Relaxed structures from a DFT study of the etch step *TiF2 + HF(g) → *TiF2-F + H (on 1 O) (HF splitting its H-F bond; once the site has reacted with 2 HF) on bare tetragonal SrTiO3(001), TiO2-ended

They can include metastable forms and reference structures, such as a clean host or a free molecule. Learned potentials proposed many of the starting structures, and made any amorphous part.

A slab (F3H3O64Sr16Ti24), relaxed in r2SCAN+rVV10 with the first 40 atoms held:
110
Lattice="11.0046 0 0 0 11.0046 0 0 0 25" pbc="T T F"
O 1.368 1.44 6.019
O 4.113 1.425 6.011
O 6.871 1.44 6.019
O 9.615 1.425 6.011
O 1.376 4.192 6.007
O 4.133 4.176 6
O 6.878 4.192 6.007
O 9.636 4.176 6
O 1.368 6.943 6.019
O 4.113 6.928 6.011
O 6.871 6.943 6.019
O 9.615 6.928 6.011
O 1.376 9.694 6.007
O 4.133 9.679 6
O 6.878 9.694 6.007
O 9.636 9.679 6
Ti 2.747 2.672 6.094
Ti 8.249 2.672 6.094
Ti 5.495 5.42 6.092
Ti 10.997 5.42 6.092
Ti 2.747 8.175 6.094
Ti 8.249 8.175 6.094
Ti 5.495 10.922 6.092
Ti 10.997 10.922 6.092
Sr -0.001 2.709 7.84
Sr 5.502 2.709 7.84
Sr 2.739 5.46 7.839
Sr 8.241 5.46 7.839
Sr -0.001 8.211 7.84
Sr 5.502 8.211 7.84
Sr 2.739 10.963 7.839
Sr 8.241 10.963 7.839
O 5.492 0.015 7.94
O 10.994 0.015 7.94
O 2.755 2.787 7.94
O 8.258 2.787 7.94
O 5.492 5.518 7.94
O 10.994 5.518 7.94
O 2.755 8.29 7.94
O 8.258 8.29 7.94
O 1.461 1.273 9.836
O 7.013 1.287 9.836
O 4.247 1.488 9.9
O 9.735 1.522 9.94
Ti 8.254 2.689 9.879
O 1.231 4.05 9.889
O 6.766 4.05 9.901
O 4.016 4.277 9.906
O 9.502 4.27 9.924
Ti 5.479 5.421 9.882
Ti 11.002 5.448 9.871
O 1.464 6.778 9.871
O 6.986 6.8 9.897
O 4.242 6.995 9.921
O 9.734 7.014 9.901
Ti 8.236 8.21 9.869
O 6.809 9.546 9.932
O 1.266 9.562 9.91
O 4.047 9.733 9.935
Ti 0.014 10.973 9.879
Ti 2.739 2.707 9.97
Ti 2.763 8.167 9.961
O 9.539 9.765 9.965
Ti 5.482 10.988 9.951
Sr 8.208 0.012 11.84
O 2.695 2.762 11.759
Sr 8.248 5.472 11.814
O 2.668 8.21 11.843
Sr 0.049 8.253 11.839
Sr 2.78 11 11.759
O 0.074 0.094 11.902
O 5.551 0.074 11.854
O 8.168 2.736 11.86
O 0 5.534 11.885
O 5.515 5.478 11.888
O 8.277 8.196 11.869
Sr 5.448 8.297 11.899
Sr 0.144 2.767 12.011
Sr 2.747 5.383 11.985
Sr 5.308 2.68 12.054
O 4.053 9.618 13.579
Ti 8.287 2.792 13.662
O 9.581 4.125 13.702
Ti 5.632 5.52 13.706
Ti 10.919 5.622 13.712
O 4.111 6.85 13.734
Ti 8.234 8.231 13.666
O 6.934 9.622 13.719
Ti 10.873 10.963 13.716
O 6.803 1.406 13.847
O 9.607 1.383 13.767
O 6.856 4.134 13.818
O 1.317 6.918 13.783
O 6.868 6.908 13.823
O 9.69 9.58 13.765
O 1.536 9.904 13.835
O 3.927 1.067 13.892
O 9.577 6.876 13.876
Ti 2.827 8.108 13.861
Ti 5.656 10.991 13.904
O 4.133 4.253 14.016
O 1.187 4.183 14.074
O 1.291 1.173 14.422
H 2.094 4.288 14.403
H 4.175 3.398 14.466
H 1.227 2.062 14.798
Ti 2.942 10.868 14.863
F 2.872 8.791 15.63
F 5.065 10.699 15.654
F 2.655 0.356 16.546
